Relaxed structures: P4/nmm SnO(001) on Fd-3m Si(100)

5 cells of SnO(001) on 5 of Si(100), with [1-20] along [01-3]; the film is strained by +1.1% and +1.1% in the plane and −0.1% along its normal. The learned potential PET-MAD placed the film on the substrate, for up to three pairs of terminations. DFT then relaxed up to 6 Å on each side of the interface, with the rest of the substrate held and the rest of the film rigid, and the same atoms of each slab alone.

The interface (10 H, 50 O, 85 Si and 50 Sn atoms), relaxed in r2SCAN+rVV10:
195
Lattice="3.8403 7.6806 0 -7.6806 3.8403 0 0 0 60.48" pbc="T T F"
H -1.918 1.659 6.941
H -5.758 5.5 6.941
H -1.918 5.5 6.941
H 1.923 5.5 6.941
H -1.918 9.34 6.941
H -5.766 3.691 8.091
H -1.926 3.691 8.091
H -5.766 7.531 8.091
H -1.926 7.531 8.091
H 1.915 7.531 8.091
Si -1.921 2.223 8.314
Si -5.761 6.063 8.314
Si -1.92 6.063 8.314
Si 1.92 6.063 8.314
Si -1.921 9.904 8.314
Si -0.001 1.895 9.605
Si -3.842 5.736 9.605
Si -0.001 5.736 9.605
Si -3.842 9.576 9.605
Si -0.001 9.576 9.605
Si -3.84 3.818 10.962
Si 0 3.818 10.962
Si -3.84 7.658 10.962
Si 0 7.658 10.962
Si -3.84 11.498 10.962
Si -5.761 3.842 12.318
Si -1.921 3.842 12.318
Si 1.92 3.842 12.318
Si -1.921 7.683 12.318
Si 1.92 7.683 12.318
Si -1.92 1.92 13.673
Si -5.76 5.76 13.673
Si -1.92 5.76 13.673
Si 1.92 5.76 13.673
Si -1.92 9.601 13.673
Si -3.84 1.92 15.03
Si 0 1.92 15.03
Si -3.84 5.76 15.03
Si 0 5.76 15.03
Si -3.84 9.601 15.03
Si 0 0 16.388
Si -3.84 3.84 16.388
Si 0 3.84 16.388
Si -3.84 7.681 16.388
Si 0 7.681 16.388
Si -5.76 3.84 17.746
Si -1.92 3.84 17.746
Si 1.92 3.84 17.746
Si -1.92 7.681 17.746
Si 1.92 7.681 17.746
Si -1.92 1.92 19.104
Si -5.76 5.76 19.104
Si -1.92 5.76 19.104
Si 1.92 5.76 19.104
Si -1.92 9.601 19.104
Si -3.84 1.92 20.461
Si 0 1.92 20.461
Si -3.84 5.76 20.461
Si 0 5.76 20.461
Si -3.84 9.601 20.461
Si 0 0 21.819
Si -3.84 3.84 21.819
Si 0 3.84 21.819
Si -3.84 7.681 21.819
Si 0 7.681 21.819
Si -5.76 3.84 23.177
Si -1.92 3.84 23.177
Si 1.92 3.84 23.177
Si -1.92 7.681 23.177
Si 1.92 7.681 23.177
Si -1.92 1.92 24.535
Si -5.76 5.76 24.535
Si -1.92 5.76 24.535
Si 1.92 5.76 24.535
Si -1.92 9.601 24.535
Si -0.004 1.889 25.874
Si -3.83 2.013 25.899
Si -3.838 5.748 25.937
Si -0.012 5.814 25.882
Si -3.839 9.504 25.878
Si -0.017 3.854 27.171
Si -0.022 7.788 27.209
Si -3.808 11.424 27.159
Si -3.838 7.63 27.343
Si -3.842 3.878 27.386
Si 1.941 7.626 28.468
Si -5.848 3.735 28.65
Si 1.826 3.761 28.598
Si -1.831 3.886 28.707
Si -1.873 7.776 28.686
Si -1.184 1.836 29.668
Si 1.424 5.762 29.831
Si -1.022 5.866 29.809
Si -6.437 5.662 29.884
Si -1.681 9.617 30.193
Sn -4.11 9.799 31.519
Sn -4.377 4.371 31.93
Sn 0.945 3.541 32.046
Sn -2.045 1.396 32.096
Sn -1.259 6.516 32.313
O 3.061 7.534 32.84
O 0.411 7.739 32.961
O -5.001 8.692 33.078
O -0.57 2.478 33.232
O -3.173 2.74 33.179
O -5.748 3.361 33.205
O -5.529 6.053 33.241
O -2.304 8.041 33.163
O -2.839 5.439 33.298
O -0.178 5.213 33.529
Sn -0.993 9.424 34.217
Sn -6.96 4.734 34.251
Sn 1.524 6.332 34.262
Sn -3.946 7.122 34.296
Sn -1.734 3.926 34.455
Sn -2.051 1.313 36.825
Sn 1.021 3.617 36.825
Sn -4.356 4.385 36.825
Sn -1.283 6.689 36.825
Sn -3.588 9.762 36.825
O -0.516 2.465 37.963
O -3.204 2.848 37.964
O -5.893 3.233 37.963
O -0.131 5.152 37.964
O -2.82 5.537 37.963
O -5.508 5.92 37.964
O 2.941 7.456 37.964
O 0.252 7.842 37.963
O -2.435 8.225 37.964
O -5.125 8.61 37.963
Sn -1.667 4.002 39.102
Sn -7.043 4.77 39.102
Sn 1.405 6.306 39.102
Sn -3.971 7.074 39.102
Sn -0.899 9.378 39.102
Sn -2.051 1.313 41.588
Sn 1.021 3.617 41.588
Sn -4.356 4.385 41.588
Sn -1.283 6.689 41.588
Sn -3.588 9.762 41.588
O -0.516 2.465 42.727
O -3.204 2.848 42.728
O -5.893 3.233 42.727
O -0.131 5.152 42.728
O -2.82 5.537 42.727
O -5.508 5.92 42.728
O 2.941 7.456 42.728
O 0.252 7.842 42.727
O -2.435 8.225 42.728
O -5.125 8.61 42.727
Sn -1.667 4.002 43.866
Sn -7.043 4.77 43.866
Sn 1.405 6.306 43.866
Sn -3.971 7.074 43.866
Sn -0.899 9.378 43.866
Sn -2.051 1.313 46.352
Sn 1.021 3.617 46.352
Sn -4.356 4.385 46.352
Sn -1.283 6.689 46.352
Sn -3.588 9.762 46.352
O -0.516 2.465 47.491
O -3.204 2.848 47.492
O -5.893 3.233 47.491
O -0.131 5.152 47.492
O -2.82 5.537 47.491
O -5.508 5.92 47.492
O 2.941 7.456 47.492
O 0.252 7.842 47.491
O -2.435 8.225 47.492
O -5.125 8.61 47.491
Sn -1.667 4.002 48.63
Sn -7.043 4.77 48.63
Sn 1.405 6.306 48.63
Sn -3.971 7.074 48.63
Sn -0.899 9.378 48.63
Sn -2.045 1.321 51.209
Sn 1.028 3.625 51.209
Sn -4.349 4.393 51.209
Sn -1.277 6.697 51.209
Sn -3.581 9.769 51.209
O -0.516 2.478 52.345
O -5.892 3.246 52.345
O -2.82 5.55 52.345
O 0.252 7.854 52.345
O -5.124 8.622 52.345
O -3.196 2.857 52.35
O -0.123 5.161 52.35
O -5.5 5.929 52.35
O 2.949 7.465 52.35
O -2.428 8.233 52.35
Sn -1.663 4.015 53.494
Sn -7.039 4.783 53.494
Sn 1.41 6.319 53.494
Sn -3.967 7.087 53.494
Sn -0.895 9.391 53.494

The strained slab of P4/nmm SnO(001) alone (50 O and 50 Sn atoms), relaxed in r2SCAN+rVV10:
100
Lattice="3.8403 7.6806 0 -7.6806 3.8403 0 0 0 34.56" pbc="T T F"
Sn -2.066 1.29 6.627
Sn 1.006 3.594 6.627
Sn -4.372 4.362 6.625
Sn -1.299 6.666 6.628
Sn -3.603 9.739 6.626
O -0.531 2.442 7.769
O -3.219 2.827 7.768
O -5.908 3.209 7.769
O -0.145 5.132 7.767
O -2.837 5.516 7.769
O -5.519 5.901 7.769
O 2.929 7.437 7.768
O 0.239 7.816 7.768
O -2.454 8.201 7.768
O -5.136 8.582 7.769
Sn -1.682 3.98 8.904
Sn -7.056 4.748 8.903
Sn 1.394 6.281 8.904
Sn -3.986 7.051 8.909
Sn -0.914 9.353 8.903
Sn -2.066 1.291 11.379
Sn 1.006 3.595 11.379
Sn -4.37 4.363 11.379
Sn -1.298 6.667 11.379
Sn -3.602 9.739 11.379
O -0.531 2.443 12.518
O -3.218 2.826 12.518
O -5.907 3.211 12.518
O -0.146 5.13 12.518
O -2.835 5.515 12.518
O -5.522 5.898 12.518
O 2.927 7.434 12.518
O 0.237 7.819 12.518
O -2.45 8.202 12.518
O -5.139 8.587 12.518
Sn -1.681 3.979 13.657
Sn -7.058 4.747 13.657
Sn 1.391 6.284 13.657
Sn -3.986 7.052 13.657
Sn -0.913 9.356 13.657
Sn -2.066 1.291 16.143
Sn 1.006 3.595 16.143
Sn -4.37 4.363 16.143
Sn -1.298 6.667 16.143
Sn -3.602 9.739 16.143
O -0.531 2.443 17.281
O -3.218 2.826 17.282
O -5.907 3.211 17.281
O -0.146 5.13 17.282
O -2.835 5.515 17.281
O -5.522 5.898 17.282
O 2.927 7.434 17.282
O 0.237 7.819 17.281
O -2.45 8.202 17.282
O -5.139 8.587 17.281
Sn -1.681 3.979 18.42
Sn -7.058 4.747 18.42
Sn 1.391 6.284 18.42
Sn -3.986 7.052 18.42
Sn -0.913 9.356 18.42
Sn -2.066 1.291 20.906
Sn 1.006 3.595 20.906
Sn -4.37 4.363 20.906
Sn -1.298 6.667 20.906
Sn -3.602 9.739 20.906
O -0.531 2.443 22.045
O -3.218 2.826 22.046
O -5.907 3.211 22.045
O -0.146 5.13 22.046
O -2.835 5.515 22.045
O -5.522 5.898 22.046
O 2.927 7.434 22.046
O 0.237 7.819 22.045
O -2.45 8.202 22.046
O -5.139 8.587 22.045
Sn -1.681 3.979 23.184
Sn -7.058 4.747 23.184
Sn 1.391 6.284 23.184
Sn -3.986 7.052 23.184
Sn -0.913 9.356 23.184
Sn -2.059 1.298 25.764
Sn 1.013 3.602 25.764
Sn -4.363 4.37 25.764
Sn -1.291 6.675 25.764
Sn -3.595 9.747 25.764
O -0.53 2.455 26.899
O -3.21 2.834 26.905
O -5.907 3.223 26.899
O -0.138 5.138 26.905
O -2.835 5.527 26.899
O -5.514 5.906 26.905
O 2.934 7.442 26.905
O 0.238 7.832 26.899
O -2.442 8.211 26.905
O -5.139 8.6 26.899
Sn -1.677 3.993 28.048
Sn -7.053 4.761 28.048
Sn 1.395 6.297 28.048
Sn -3.981 7.065 28.048
Sn -0.909 9.369 28.048
